Relaxed point defects in Mg2Si2As3P (C2)

Each is one defect in a periodic cell, named by the atoms that it adds and removes. Nearby atoms may have rearranged, and its site needn't be the most stable one. Unless it was free, the lattice is the bulk crystal's, which may come from another functional.

P in place of one Mg atom (As18Mg11P7Si12, charge +2, atomic moments summing to 0.5 μB), relaxed in r2SCAN:
48
Lattice="-3.2197 8.83 -5.1342 3.2197 8.83 5.1342 5.5776 0 -10.284" pbc="T T T"
As 3.391 13.211 -11.715
As 3.248 7.459 -11.638
P 1.374 8.918 -11.055
As 5.548 4.115 -10.251
Mg 3.865 11.805 -9.616
Mg 3.717 5.864 -9.537
As 1.836 10.207 -8.979
Si 6.082 2.894 -8.302
Si 6.052 8.725 -8.328
Si 5.904 14.706 -8.329
P 4.231 7.535 -7.728
P 4.162 13.464 -7.698
P 4.272 1.62 -7.636
Si 2.388 8.666 -7.16
Si 2.347 2.795 -7.062
Si 2.34 14.634 -7.134
As 0.58 7.283 -6.651
As 6.594 10.232 -6.596
As 0.616 13.099 -6.644
Mg -1.371 8.834 -5.856
Mg 4.599 11.727 -5.87
Mg 4.608 5.864 -5.847
As 2.739 4.132 -5.181
As 2.745 9.992 -5.216
As 2.765 15.849 -5.108
Mg 0.934 5.927 -4.454
Mg 6.94 8.795 -4.451
Mg 0.982 11.757 -4.435
As 4.949 7.298 -3.7
As -0.994 10.252 -3.694
As 5.034 13.093 -3.705
As -1.035 4.48 -3.559
Si 3.164 2.844 -3.283
Si 3.148 8.741 -3.225
Si 3.251 14.539 -3.161
P 1.371 1.683 -2.587
P 1.331 7.558 -2.55
P 1.4 13.422 -2.558
Si -0.439 2.874 -1.924
Si -0.418 8.857 -1.91
Si -0.397 14.64 -1.945
As 3.757 10.217 -1.483
Mg 1.839 5.822 -0.722
Mg 1.897 11.845 -0.618
As 0.089 10.047 0.047
As 0.005 15.936 -0.01
Mg 4.147 8.836 0.687
As 2.242 7.257 1.435

As in place of one Mg atom (As19Mg11P6Si12, charge +3), loosely relaxed in r2SCAN:
48
Lattice="-3.2197 8.83 -5.1342 3.2197 8.83 5.1342 5.5776 0 -10.284" pbc="T T T"
As 3.347 7.324 -11.671
As 3.399 13.196 -11.727
As 1.419 8.818 -10.947
As 5.537 4.036 -10.209
Mg 3.865 11.809 -9.616
Mg 3.786 5.836 -9.496
As 1.832 10.254 -8.868
Si 5.916 14.664 -8.37
Si 6.074 2.814 -8.259
Si 6.038 8.746 -8.344
P 4.183 1.562 -7.652
P 4.226 7.559 -7.73
P 4.165 13.465 -7.696
Si 2.346 14.651 -7.19
Si 2.405 8.684 -7.102
Si 2.307 2.808 -7.048
As 0.589 7.314 -6.622
As 6.57 10.239 -6.613
As 0.637 13.116 -6.621
Mg 4.62 5.864 -5.872
Mg 4.594 11.741 -5.856
Mg -1.384 8.834 -5.85
As 2.761 4.137 -5.181
As 2.755 10.005 -5.177
As 2.762 15.966 -5.174
Mg 0.949 5.913 -4.458
Mg 6.916 8.767 -4.506
Mg 0.973 11.748 -4.423
As 4.93 7.306 -3.73
As -0.986 10.213 -3.674
As 5.053 13.122 -3.71
As -1.021 4.456 -3.576
Si 3.144 2.88 -3.258
Si 3.14 8.735 -3.212
Si 3.317 14.621 -3.17
P 1.431 13.517 -2.65
P 1.375 1.694 -2.567
P 1.352 7.521 -2.543
Si -0.402 14.655 -1.971
Si -0.452 2.853 -1.922
Si -0.384 8.818 -1.91
As 3.708 10.249 -1.497
Mg 1.82 5.79 -0.695
Mg 1.85 11.89 -0.687
As 0.076 10.052 0.023
As -0.001 15.924 -0.024
Mg 4.07 8.915 0.688
As 2.217 7.27 1.424

Mg in place of one P atom (As18Mg13P5Si12, charge +1), loosely relaxed in r2SCAN:
48
Lattice="-3.2197 8.83 -5.1342 3.2197 8.83 5.1342 5.5776 0 -10.284" pbc="T T T"
As 3.405 7.336 -11.702
As 3.367 13.183 -11.736
Mg 1.465 8.813 -10.861
As 5.492 10.033 -10.253
Mg 3.836 5.863 -9.5
Mg 3.724 11.847 -9.542
As 1.822 10.277 -8.763
As 1.78 4.435 -8.731
Si 6.082 2.659 -8.298
Si 5.996 8.85 -8.317
Si 6.011 14.661 -8.276
P 4.188 13.506 -7.679
P 4.281 7.572 -7.575
Si 2.21 2.724 -7.107
Si 2.417 14.72 -7.055
Si 2.418 8.77 -7.025
As 0.623 13.257 -6.606
As 0.622 7.35 -6.52
As 6.603 10.37 -6.483
Mg 6.513 7.829 -5.779
Mg 4.601 11.91 -5.769
Mg 4.49 5.716 -5.702
Mg -1.312 8.897 -5.722
As 2.714 3.998 -5.125
As 2.889 10.035 -5.111
As 2.768 16.001 -5.11
Mg 1.133 11.841 -4.471
Mg 0.951 5.828 -4.419
As 5.174 7.535 -3.572
Mg 6.962 10.141 -3.616
As -0.738 10.304 -3.608
Si 3.239 14.75 -3.151
Si 3.223 2.862 -3.134
Si 3.185 8.786 -3.136
P 1.432 13.519 -2.609
P 1.426 1.674 -2.491
P 1.442 7.49 -2.537
Si -0.344 2.922 -1.887
Si -0.335 8.732 -1.935
Si -0.374 14.62 -1.927
As 3.527 10.308 -1.403
Mg 1.633 11.866 -0.689
Mg 1.879 5.897 -0.6
As 0.078 15.906 0.02
As 0.084 4.108 0.091
Mg 4.146 8.929 0.707
As 2.225 7.384 1.547
As 2.186 13.184 1.497

Mg in place of one P atom (As18Mg13P5Si12, charge +3), loosely relaxed in r2SCAN:
48
Lattice="-3.2197 8.83 -5.1342 3.2197 8.83 5.1342 5.5776 0 -10.284" pbc="T T T"
As 3.259 7.406 -11.656
As 3.442 13.19 -11.642
Mg 1.214 8.953 -11.075
Mg 3.763 5.976 -9.499
Mg 3.781 11.738 -9.502
Mg 3.851 2.328 -9.139
As 1.774 10.234 -8.851
As 1.86 4.301 -8.733
Si 6.403 2.977 -8.327
Si 6.047 8.769 -8.283
Si 5.985 14.67 -8.225
P 4.149 13.481 -7.707
P 4.282 7.59 -7.565
Si 2.378 8.749 -7.104
Si 2.337 14.624 -7.054
Si 2.296 2.741 -6.969
As 0.652 7.249 -6.593
As 6.562 10.418 -6.561
As 0.572 13.156 -6.546
Mg 4.513 5.732 -5.793
Mg -1.318 8.78 -5.837
Mg 4.442 11.86 -5.825
Mg 6.595 8.143 -5.293
As 2.737 4.03 -5.082
As 2.762 9.994 -5.134
As 2.797 15.885 -5.129
Mg 0.966 5.875 -4.409
Mg 0.996 11.772 -4.41
As -1.002 4.414 -3.588
As 4.921 7.255 -3.634
As -0.919 10.127 -3.632
Si 3.149 8.725 -3.185
Si 3.241 14.634 -3.186
Si 3.225 2.829 -3.127
P 1.418 1.642 -2.511
P 1.365 7.519 -2.532
P 1.462 13.407 -2.543
Si -0.329 2.905 -1.926
Si -0.307 14.618 -1.883
Si -0.397 8.717 -1.823
As 3.716 10.154 -1.417
Mg 1.944 5.968 -0.646
Mg 1.872 11.814 -0.6
As 0.061 4.16 0.07
As 0.055 10.034 0.077
As 0.09 15.886 0.052
Mg 4.203 8.806 0.753
As 2.257 7.3 1.568

Mg in place of one P atom (As18Mg13P5Si12, charge +5), loosely relaxed in r2SCAN:
48
Lattice="-3.2197 8.83 -5.1342 3.2197 8.83 5.1342 5.5776 0 -10.284" pbc="T T T"
As 3.183 7.518 -12.013
As 3.426 13.049 -11.718
Mg 1.196 8.703 -10.882
As 5.409 4.085 -10.245
As 5.598 9.902 -10.231
Mg 3.357 6.182 -9.876
Mg 3.788 11.63 -9.517
As 1.797 10.13 -8.833
Si 6.553 3.015 -8.561
Si 5.991 14.563 -8.371
Si 6.029 8.58 -8.324
Mg 4.185 4.546 -7.72
P 4.19 7.352 -7.706
P 4.183 13.392 -7.721
Si 2.352 8.581 -7.101
Si 2.383 14.561 -7.051
Si 1.825 3 -6.87
As 0.592 7.143 -6.57
As 6.569 10.136 -6.597
Mg -1.361 8.694 -5.959
Mg 4.576 11.633 -5.922
Mg 4.948 6.146 -5.52
As 2.961 4.08 -5.184
As 2.769 9.908 -5.193
As 2.754 15.74 -5.068
Mg 7.16 8.671 -4.587
Mg 1.022 11.751 -4.577
Mg 1.001 5.816 -4.404
As -0.921 10.09 -3.794
As 4.942 13.039 -3.709
As -0.968 4.335 -3.601
As 5.186 7.519 -3.407
Si 3.251 2.759 -3.175
Si 3.157 8.734 -3.202
Si 3.151 14.53 -3.125
P 1.401 1.646 -2.566
P 1.394 7.501 -2.573
P 1.394 13.258 -2.575
Si -0.454 2.758 -1.965
Si -0.357 14.537 -2.009
Si -0.367 8.732 -1.936
As 3.757 4.342 -1.543
As 3.702 10.087 -1.338
Mg 1.785 5.824 -0.73
Mg 1.757 11.755 -0.568
As 0.072 15.745 -0.073
Mg 4.183 8.69 0.826
As 2.218 7.151 1.43

Mg in place of one P atom (As18Mg13P5Si12, charge -1), loosely relaxed in r2SCAN:
48
Lattice="-3.2197 8.83 -5.1342 3.2197 8.83 5.1342 5.5776 0 -10.284" pbc="T T T"
Si 3.044 11.507 -13.096
As 3.31 7.387 -11.742
Mg 1.386 9.327 -11.708
As 3.508 13.321 -11.687
As 5.471 9.981 -10.224
As 5.569 3.967 -10.076
Mg 3.714 5.881 -9.621
Mg 3.678 11.809 -9.578
As 1.674 10.246 -9.019
Mg 3.857 2.284 -8.842
Si 5.983 8.743 -8.296
Si 6.003 14.632 -8.287
P 4.178 7.523 -7.738
P 4.142 13.482 -7.706
Si 2.367 8.767 -7.243
Si 2.303 14.66 -7.077
Si 2.179 2.839 -7.006
As 0.605 7.355 -6.654
As 0.568 13.144 -6.54
As 6.616 10.137 -6.423
Mg 4.513 5.764 -5.915
Mg 4.612 11.796 -5.863
Mg -1.24 8.964 -5.749
As 2.864 16.093 -5.286
As 2.834 9.963 -5.244
As 2.618 4.167 -5.097
Mg 0.78 5.895 -4.458
Mg 1.207 11.801 -4.417
Mg 7.072 8.42 -4.33
As 4.882 7.171 -3.76
As 4.918 13.226 -3.658
As -0.687 10.293 -3.583
Si 3.166 8.692 -3.254
Si 3.193 14.804 -3.314
Si 3.176 2.886 -3.198
P 1.394 1.655 -2.551
P 1.456 13.549 -2.622
P 1.394 7.458 -2.543
Si -0.358 8.698 -1.912
Si -0.308 14.741 -1.944
Si -0.417 2.792 -1.841
As 3.531 10.256 -1.525
Mg 1.616 11.803 -0.716
Mg 1.801 5.81 -0.606
As 0.277 15.892 0.005
Mg 4.164 8.892 0.616
As 2.241 7.358 1.459
As 2.142 13.093 1.55

Mg in place of one P atom (As18Mg13P5Si12, charge -3, atomic moments summing to 0.7 μB), loosely relaxed in r2SCAN:
48
Lattice="-3.2197 8.83 -5.1342 3.2197 8.83 5.1342 5.5776 0 -10.284" pbc="T T T"
Si 2.711 11.051 -12.664
As 3.289 7.379 -11.864
As 3.416 13.199 -11.747
Mg 1.397 9.068 -11.067
As 5.57 9.957 -10.293
As 5.541 15.988 -10.289
Mg 3.653 6 -9.722
Mg 3.712 11.745 -9.641
Mg 3.897 2.984 -9.05
As 1.755 4.464 -8.74
As 1.78 10.244 -8.736
Si 5.972 14.648 -8.402
Si 5.968 8.794 -8.27
P 4.177 7.535 -7.703
P 4.159 13.457 -7.748
Si 2.363 14.668 -7.094
Si 2.845 1.871 -6.959
Si 2.379 8.746 -7.048
As 0.542 7.334 -6.617
As 0.609 13.19 -6.563
As 6.616 10.326 -6.492
Mg 4.56 5.734 -5.876
Mg -1.39 8.92 -5.76
Mg 4.552 11.897 -5.78
As 2.789 3.864 -5.305
As 2.748 16.06 -5.221
As 2.818 9.997 -5.112
Mg 0.999 5.701 -4.6
Mg 1.01 11.794 -4.402
Mg 6.977 8.883 -4.122
As 4.953 7.248 -3.741
As -0.93 10.303 -3.586
Si 3.233 14.766 -3.332
Si 3.203 2.908 -3.203
Si 3.155 8.671 -3.177
P 1.368 7.402 -2.668
P 1.37 1.73 -2.552
P 1.427 13.563 -2.622
Si -0.43 3.009 -1.99
Si -0.368 8.683 -2.016
Si -0.41 14.675 -1.941
As 3.703 10.224 -1.549
Mg 1.744 11.747 -0.854
Mg 1.867 5.94 -0.68
As 0.041 4.259 -0.098
Mg 4.112 8.939 0.645
As 2.124 13.151 1.296
As 2.199 7.378 1.501

Mg in place of one P atom (As18Mg13P5Si12, charge +2, atomic moments summing to 0.5 μB), loosely relaxed in r2SCAN:
48
Lattice="-3.2197 8.83 -5.1342 3.2197 8.83 5.1342 5.5776 0 -10.284" pbc="T T T"
As 3.384 7.354 -11.692
As 3.347 13.202 -11.71
Mg 1.436 8.786 -10.811
As 5.549 10.061 -10.268
Mg 3.833 5.902 -9.501
Mg 3.755 11.842 -9.54
As 1.824 4.399 -8.752
As 1.828 10.295 -8.766
Si 6.07 2.779 -8.318
Si 6.011 8.861 -8.329
Si 6.015 14.663 -8.262
P 4.193 13.505 -7.68
P 4.282 7.602 -7.58
Si 2.241 2.797 -7.054
Si 2.415 14.713 -7.069
Si 2.404 8.781 -7.036
As 0.603 13.272 -6.612
As 0.633 7.318 -6.542
As 6.597 10.369 -6.491
Mg 6.522 7.809 -5.816
Mg -1.325 8.854 -5.76
Mg 4.568 11.884 -5.789
Mg 4.47 5.754 -5.707
As 2.715 4.027 -5.095
As 2.825 10.048 -5.108
As 2.773 15.944 -5.098
Mg 1.034 11.839 -4.477
Mg 0.938 5.865 -4.402
Mg 6.94 10.081 -3.667
As 5.181 7.537 -3.591
As -0.851 10.266 -3.627
Si 3.192 8.786 -3.159
Si 3.225 2.862 -3.122
Si 3.245 14.693 -3.148
P 1.439 13.466 -2.589
P 1.427 1.676 -2.487
P 1.433 7.524 -2.537
Si -0.348 2.916 -1.885
Si -0.356 8.746 -1.923
Si -0.361 14.604 -1.919
As 3.641 10.251 -1.396
Mg 1.753 11.855 -0.659
Mg 1.88 5.931 -0.614
As 0.076 15.89 0.028
As 0.07 4.139 0.072
Mg 4.183 8.883 0.748
As 2.204 13.196 1.517
As 2.228 7.366 1.555

Mg in place of one P atom (As18Mg13P5Si12, charge -2, atomic moments summing to 0.3 μB), loosely relaxed in r2SCAN:
48
Lattice="-3.2197 8.83 -5.1342 3.2197 8.83 5.1342 5.5776 0 -10.284" pbc="T T T"
As 3.26 7.448 -11.822
As 3.465 13.203 -11.78
Mg 1.18 8.897 -10.973
As 5.559 16.031 -10.245
Mg 3.616 6.025 -9.685
Mg 3.746 11.764 -9.627
Mg 3.691 2.9 -8.983
As 1.799 10.236 -8.789
Si 5.963 14.689 -8.358
Si 6.161 2.756 -8.295
Si 5.962 8.779 -8.273
P 4.143 13.483 -7.768
P 4.188 7.519 -7.703
Si 2.404 8.746 -7.08
Si 2.306 14.626 -7.098
Si 2.781 1.805 -6.893
As 0.58 7.337 -6.619
As 0.597 13.124 -6.545
As 6.604 10.291 -6.433
Mg 4.536 5.687 -5.912
Mg -1.344 8.894 -5.786
Mg 4.556 11.915 -5.833
As 2.765 3.83 -5.317
As 2.591 15.975 -5.188
As 2.919 9.962 -5.149
Mg 1.005 5.699 -4.591
Mg 1.251 11.823 -4.36
Mg 6.9 8.831 -4.12
As 4.895 7.186 -3.746
As -0.726 10.328 -3.708
As 4.927 13.333 -3.664
Si 3.202 14.771 -3.295
Si 3.207 2.878 -3.217
Si 3.13 8.648 -3.194
P 1.312 7.431 -2.668
P 1.381 1.688 -2.559
P 1.451 13.568 -2.514
Si -0.401 8.751 -2.002
Si -0.402 2.911 -1.901
Si -0.378 14.72 -1.893
As 3.661 10.19 -1.549
Mg 1.915 5.954 -0.687
Mg 1.804 11.785 -0.726
As 0.076 4.226 0.02
As 0.01 9.983 -0.001
Mg 4.043 8.931 0.646
As 2.184 7.353 1.518
As 2.159 13.185 1.467

Mg in place of one P atom (As18Mg13P5Si12, charge -4, atomic moments summing to 0.3 μB), loosely relaxed in r2SCAN:
48
Lattice="-3.2197 8.83 -5.1342 3.2197 8.83 5.1342 5.5776 0 -10.284" pbc="T T T"
Si 2.798 10.713 -12.594
As 3.216 7.432 -11.99
Mg 1.316 9.058 -11.003
As 5.556 9.935 -10.3
As 5.457 15.995 -10.323
Mg 3.498 6.077 -9.83
Mg 3.626 11.684 -9.791
As 1.733 4.478 -8.765
As 1.75 10.234 -8.7
Mg 4.215 3.361 -8.528
Si 5.934 14.623 -8.469
Si 5.969 8.781 -8.285
P 4.149 13.389 -7.797
P 4.167 7.502 -7.731
Si 2.399 14.656 -7.102
Si 2.79 1.849 -6.975
Si 2.391 8.731 -7.034
As 6.543 4.322 -6.776
As 0.53 7.342 -6.594
As 6.624 10.281 -6.525
As 0.64 13.184 -6.541
Mg 4.607 5.78 -5.81
Mg -1.427 8.9 -5.764
Mg 4.662 11.873 -5.769
As 2.805 3.877 -5.28
As 2.729 16.041 -5.199
As 2.871 9.976 -5.105
Mg 1 5.686 -4.591
Mg 1.097 11.784 -4.393
Mg 7.127 9.177 -3.998
As 5.083 7.324 -3.712
As -0.833 10.255 -3.607
Si 3.22 14.767 -3.301
Si 3.187 2.918 -3.174
Si 3.19 8.637 -3.172
P 1.416 7.346 -2.651
P 1.399 13.567 -2.618
P 1.349 1.751 -2.534
Si -0.497 3.007 -2.033
Si -0.334 8.645 -2.028
Si -0.467 14.664 -1.971
As 3.67 10.222 -1.544
Mg 1.69 11.722 -0.887
Mg 1.862 5.877 -0.659
As -0.13 4.369 -0.214
Mg 4.115 8.964 0.647
As 2.1 13.136 1.236
As 2.201 7.377 1.467

Mg in place of one As atom (As17Mg13P6Si12, charge +1), loosely relaxed in r2SCAN:
48
Lattice="-3.2197 8.83 -5.1342 3.2197 8.83 5.1342 5.5776 0 -10.284" pbc="T T T"
As 3.616 7.006 -11.664
As 3.438 13.113 -11.521
Mg 1.505 8.808 -11.098
Mg 5.347 4.687 -10.282
Mg 3.825 11.688 -9.448
Mg 2.674 6.556 -9.294
As 1.815 10.161 -8.842
Si 6.001 8.723 -8.352
Si 6.052 14.575 -8.407
Si 5.964 3.041 -8.268
P 4.205 1.683 -7.72
P 4.254 13.438 -7.675
P 4.19 7.569 -7.614
Si 2.428 14.587 -7.103
Si 2.374 2.777 -7.031
Si 2.364 8.755 -7.034
As 6.673 10.243 -6.675
As 0.568 7.262 -6.608
As 0.661 13.062 -6.618
Mg 4.677 11.699 -5.883
Mg 4.664 5.81 -5.81
Mg -1.371 8.866 -5.814
As 2.802 4.094 -5.143
As 2.789 10.056 -5.134
As 2.839 15.87 -5.13
Mg 0.926 5.8 -4.486
Mg 6.971 8.871 -4.483
Mg 0.883 11.697 -4.412
As 5.032 7.272 -3.687
As 4.973 13.051 -3.677
As -1.124 10.252 -3.622
Si 3.219 2.784 -3.249
Si 3.242 8.751 -3.239
Si 3.177 14.55 -3.175
P 1.383 7.59 -2.708
P 1.391 1.686 -2.564
P 1.333 13.43 -2.617
Si -0.408 3.006 -2.038
Si -0.424 8.729 -1.942
Si -0.455 14.581 -1.872
As 3.782 10.16 -1.434
Mg 2.649 6.392 -0.967
Mg 1.762 11.676 -0.845
As -0.001 9.945 -0.005
As 0.015 15.944 0.003
Mg 4.137 8.785 0.796
As 2.15 13.105 1.223
As 2.042 7.076 1.421

Mg in place of one As atom (As17Mg13P6Si12, charge +3), loosely relaxed in r2SCAN:
48
Lattice="-3.2197 8.83 -5.1342 3.2197 8.83 5.1342 5.5776 0 -10.284" pbc="T T T"
As 3.397 13.177 -11.787
As 3.562 7.047 -11.613
Mg 1.498 8.885 -11.131
Mg 4.4 4.603 -10.179
Mg 3.739 11.738 -9.635
Mg 2.427 6.858 -9.211
As 1.826 10.179 -8.829
Si 5.98 2.923 -8.411
Si 6.046 8.739 -8.394
Si 6.001 14.57 -8.335
P 4.206 1.683 -7.809
P 4.24 7.603 -7.657
P 4.185 13.39 -7.747
Si 2.425 2.816 -7.068
Si 2.397 14.603 -7.098
Si 2.448 8.807 -7.01
As 0.689 7.224 -6.637
As 6.634 10.193 -6.605
As 0.605 13.131 -6.585
Mg 4.587 11.681 -5.918
Mg 4.672 5.865 -5.838
Mg -1.298 8.721 -5.832
As 2.862 4.101 -5.154
As 2.785 10.043 -5.069
As 2.928 15.852 -5.135
Mg 1.064 5.856 -4.464
Mg 7.013 8.754 -4.475
Mg 0.9 11.707 -4.409
As -0.939 4.367 -3.675
As 5.029 7.272 -3.678
As -1.093 10.186 -3.71
As 5.121 13.087 -3.749
Si 3.276 2.845 -3.223
Si 3.271 8.746 -3.17
Si 3.241 14.53 -3.205
P 1.39 7.614 -2.649
P 1.432 13.376 -2.553
P 1.496 1.664 -2.496
Si -0.406 2.728 -2.131
Si -0.415 8.754 -1.924
Si -0.375 14.597 -1.937
As 3.885 10.196 -1.423
Mg 2.077 6.085 -0.819
Mg 1.92 11.696 -0.702
As 0.033 10.027 -0.014
As 0.068 15.858 0.01
Mg 4.295 8.791 0.742
As 2.265 7.264 1.456

Mg in place of one As atom (As17Mg13P6Si12, charge +5), relaxed in r2SCAN:
48
Lattice="-3.2197 8.83 -5.1342 3.2197 8.83 5.1342 5.5776 0 -10.284" pbc="T T T"
As 3.345 7.302 -11.698
Mg 1.382 8.722 -10.829
As 5.442 4.103 -10.272
As 5.533 10.052 -10.244
As 5.545 16.071 -10.073
Mg 3.594 5.865 -9.551
Mg 3.674 11.608 -9.341
Si 5.66 2.413 -8.715
As 1.716 10.161 -8.705
Si 5.923 8.763 -8.296
Si 6.02 14.619 -8.261
P 4.173 7.481 -7.725
P 4.135 13.472 -7.748
P 4.106 1.671 -7.456
Si 2.244 2.898 -7.007
Si 2.364 8.651 -7.043
Si 2.327 14.604 -6.976
As 6.617 10.198 -6.577
As 0.567 7.251 -6.507
As 0.509 13.141 -6.45
Mg 4.684 11.788 -5.912
Mg -1.272 8.924 -5.757
Mg 4.398 6.078 -5.671
As 3.032 9.894 -5.176
As 2.899 4.086 -5.064
As 2.731 15.879 -5.068
Mg 1.006 5.815 -4.432
Mg 1.489 11.703 -4.426
Mg 6.789 8.893 -4.324
Mg -0.88 13.188 -3.935
As 4.882 13.127 -3.663
As -0.986 4.383 -3.636
As 4.946 7.291 -3.509
As -0.987 10.43 -3.542
Si 3.183 2.798 -3.091
Si 3.199 8.794 -3.122
Si 3.211 14.675 -3.143
P 1.283 7.704 -2.716
P 1.359 1.631 -2.539
P 1.306 13.528 -2.444
Si -0.44 2.817 -1.999
Si -0.485 8.776 -1.868
Si -0.057 15.163 -1.848
As 3.691 10.282 -1.391
Mg 1.709 6.001 -1.036
Mg 1.776 11.795 -0.585
Mg 4.142 8.812 0.7
As 2.071 7.179 1.46

Mg in place of one As atom (As17Mg13P6Si12, charge -1), loosely relaxed in r2SCAN:
48
Lattice="-3.2197 8.83 -5.1342 3.2197 8.83 5.1342 5.5776 0 -10.284" pbc="T T T"
As 3.334 7.344 -11.761
As 3.468 13.187 -11.529
Mg 1.352 8.877 -11.086
Mg 4.336 3.398 -9.969
Mg 3.822 6.134 -9.519
Mg 3.88 11.702 -9.488
As 1.839 4.467 -8.874
As 1.829 10.23 -8.878
Si 6.306 3.093 -8.318
Si 6.031 8.724 -8.315
Si 5.975 14.641 -8.328
P 4.295 1.855 -7.824
P 4.136 13.459 -7.678
P 4.2 7.641 -7.575
Si 2.404 2.92 -7.154
Si 2.347 8.79 -7.08
Si 2.267 14.603 -7.071
As 6.699 10.347 -6.661
As 0.577 7.334 -6.598
Mg 4.636 5.84 -5.811
Mg -1.359 8.935 -5.821
Mg 4.57 11.75 -5.848
As 2.758 4.128 -5.161
As 2.75 15.934 -5.187
As 2.749 10.014 -5.095
Mg 6.98 8.871 -4.468
Mg 0.947 11.808 -4.454
Mg 0.937 5.914 -4.428
As 5.023 7.304 -3.674
As -0.908 10.233 -3.588
Si 3.212 2.788 -3.26
Si 3.177 8.678 -3.173
Si 3.164 14.69 -3.21
P 1.396 1.555 -2.744
P 1.358 13.514 -2.596
P 1.461 7.395 -2.408
Si -0.201 3.024 -2.084
Si -0.338 8.66 -1.929
Si -0.432 14.679 -1.874
As 3.608 4.316 -1.491
As 3.819 10.268 -1.535
Mg 1.805 11.764 -0.817
Mg 1.14 5.104 -0.387
As 0.071 9.953 0.007
As 0.037 15.987 0.027
Mg 3.999 8.695 0.565
As 2.138 13.205 1.299
As 2.059 7.088 1.384

Mg in place of one As atom (As17Mg13P6Si12, charge -3), relaxed in r2SCAN:
48
Lattice="-3.2197 8.83 -5.1342 3.2197 8.83 5.1342 5.5776 0 -10.284" pbc="T T T"
As 3.399 7.299 -11.751
As 3.38 13.134 -11.471
Mg 1.389 8.801 -11.01
As 5.548 15.997 -10.298
Mg 4.402 3.07 -10.159
Mg 3.882 5.829 -9.62
Mg 3.977 11.697 -9.417
As 1.887 10.25 -8.881
Si 6.037 14.676 -8.385
Si 6.07 3.059 -8.261
Si 5.871 8.586 -8.229
P 4.226 1.684 -7.769
P 4.014 7.442 -7.714
P 4.237 13.514 -7.645
Si 2.404 2.864 -7.161
Si 2.29 8.728 -7.111
Si 2.386 14.636 -7.029
As 6.588 10.189 -6.759
As 0.472 7.358 -6.595
As 0.621 13.152 -6.621
Mg 4.607 11.67 -5.888
Mg 4.583 5.842 -5.818
Mg -1.451 9.01 -5.82
As 2.75 4.119 -5.185
As 2.722 10.001 -5.144
As 2.698 15.969 -5.1
Mg 6.833 8.823 -4.564
Mg 0.919 5.889 -4.463
Mg 0.918 11.768 -4.422
As 5.043 13.204 -3.768
As 4.972 7.272 -3.654
As -1.028 10.287 -3.55
Si 3.261 2.826 -3.255
Si 3.193 8.749 -3.187
Si 3.121 14.624 -3.169
P 1.392 1.814 -2.615
P 1.444 7.514 -2.565
P 1.292 13.466 -2.55
Si 0.228 3.665 -1.89
Si -0.358 8.717 -1.938
Si -0.515 14.608 -1.874
As 3.797 10.269 -1.484
Mg 1.647 5.631 -0.84
Mg 1.799 11.756 -0.714
As 0.096 9.875 0.059
Mg 3.973 8.839 0.756
As 2.032 7.1 1.421
As 2.18 13.227 1.355

Mg in place of one As atom (As17Mg13P6Si12, charge +2, atomic moments summing to 0.5 μB), loosely relaxed in r2SCAN:
48
Lattice="-3.2197 8.83 -5.1342 3.2197 8.83 5.1342 5.5776 0 -10.284" pbc="T T T"
As 3.451 13.167 -11.671
As 3.59 7.023 -11.631
Mg 1.535 8.876 -11.132
Mg 4.495 4.526 -10.16
Mg 3.787 11.718 -9.555
Mg 2.456 6.817 -9.246
As 1.83 10.172 -8.822
Si 6.044 8.719 -8.38
Si 6.034 14.576 -8.368
Si 6 2.984 -8.339
P 4.227 1.69 -7.779
P 4.234 7.567 -7.655
P 4.216 13.416 -7.72
Si 2.425 2.804 -7.056
Si 2.418 14.616 -7.098
Si 2.442 8.778 -7.015
As 6.634 10.22 -6.65
As 0.656 7.239 -6.637
As 0.627 13.129 -6.599
Mg 4.604 11.674 -5.915
Mg 4.69 5.846 -5.819
Mg -1.316 8.797 -5.843
As 2.854 4.103 -5.15
As 2.783 10.033 -5.081
As 2.927 15.878 -5.133
Mg 1.002 5.83 -4.481
Mg 7.011 8.818 -4.499
Mg 0.896 11.705 -4.426
As 5.055 7.287 -3.681
As -1.098 10.213 -3.676
As 5.117 13.075 -3.742
Si 3.254 2.828 -3.221
Si 3.271 8.73 -3.184
Si 3.239 14.539 -3.209
P 1.396 7.581 -2.661
P 1.421 13.392 -2.591
P 1.441 1.698 -2.523
Si -0.422 2.886 -2.046
Si -0.408 8.732 -1.934
Si -0.37 14.609 -1.916
As 3.86 10.189 -1.436
Mg 2.044 6.029 -0.826
Mg 1.859 11.678 -0.766
As 0.022 9.983 -0.013
As 0.067 15.906 0.006
Mg 4.255 8.806 0.752
As 2.221 13.153 1.331
As 2.238 7.224 1.446

Mg in place of one As atom (As17Mg13P6Si12, charge +4, atomic moments summing to 0.4 μB), loosely relaxed in r2SCAN:
48
Lattice="-3.2197 8.83 -5.1342 3.2197 8.83 5.1342 5.5776 0 -10.284" pbc="T T T"
As 3.367 7.303 -11.681
Mg 1.403 8.738 -10.818
As 5.427 4.099 -10.258
As 5.527 10.071 -10.264
As 5.618 16.073 -10.101
Mg 3.592 5.873 -9.524
Mg 3.669 11.664 -9.41
Si 5.658 2.418 -8.687
As 1.739 10.184 -8.694
Si 5.941 8.765 -8.328
Si 6.001 14.653 -8.267
P 4.196 7.494 -7.705
P 4.128 13.478 -7.747
P 4.072 1.605 -7.506
Si 2.266 2.89 -7.015
Si 2.376 8.654 -7.03
Si 2.323 14.623 -6.975
As 6.608 10.207 -6.593
As 0.575 7.246 -6.518
As 0.485 13.18 -6.459
Mg 4.666 11.781 -5.916
Mg -1.284 8.896 -5.814
Mg 4.577 6.026 -5.705
As 2.978 9.93 -5.161
As 2.952 4.109 -5.093
As 2.756 15.887 -5.061
Mg 1.053 5.831 -4.424
Mg 6.844 8.83 -4.379
Mg 1.402 11.73 -4.424
As 4.879 13.126 -3.662
As -0.986 4.406 -3.635
As -1.01 10.392 -3.585
As 4.948 7.299 -3.524
Si 3.201 2.832 -3.098
Si 3.207 8.809 -3.124
Si 3.179 14.655 -3.134
P 1.308 7.699 -2.689
P 1.374 1.66 -2.553
P 1.295 13.505 -2.461
Si -0.441 2.825 -2.008
Si -0.474 8.783 -1.884
Si -0.356 14.887 -1.755
As 3.722 10.272 -1.373
Mg 1.684 6.049 -0.93
Mg 1.79 11.802 -0.607
Mg 4.162 8.806 0.72
Mg 2.246 4.365 1.321
As 2.131 7.245 1.466
